Relaxed surfaces of Bi2Sn2Te5 (P-3m1)

Miller indices refer to the conventional cell with roughly a = 4.5 Å, c = 17.7 Å. A slab's termination, or an adsorbate's site, needn't be the most stable one. Unless it was free, the lattice is the bulk crystal's, which may come from another functional.

A (0001) slab (Bi2Sn2Te5), relaxed in r2SCAN+rVV10:
9
Lattice="4.43 0 0 -2.215 3.8365 0 0 0 29.3072" pbc="T T F"
Te 2.215 1.279 7.242
Bi 0 0 8.906
Te 0 2.558 10.976
Sn 2.215 1.279 12.782
Te 0 0 14.654
Sn 0 2.558 16.525
Te 2.215 1.279 18.331
Bi 0 0 20.402
Te 0 2.558 22.065
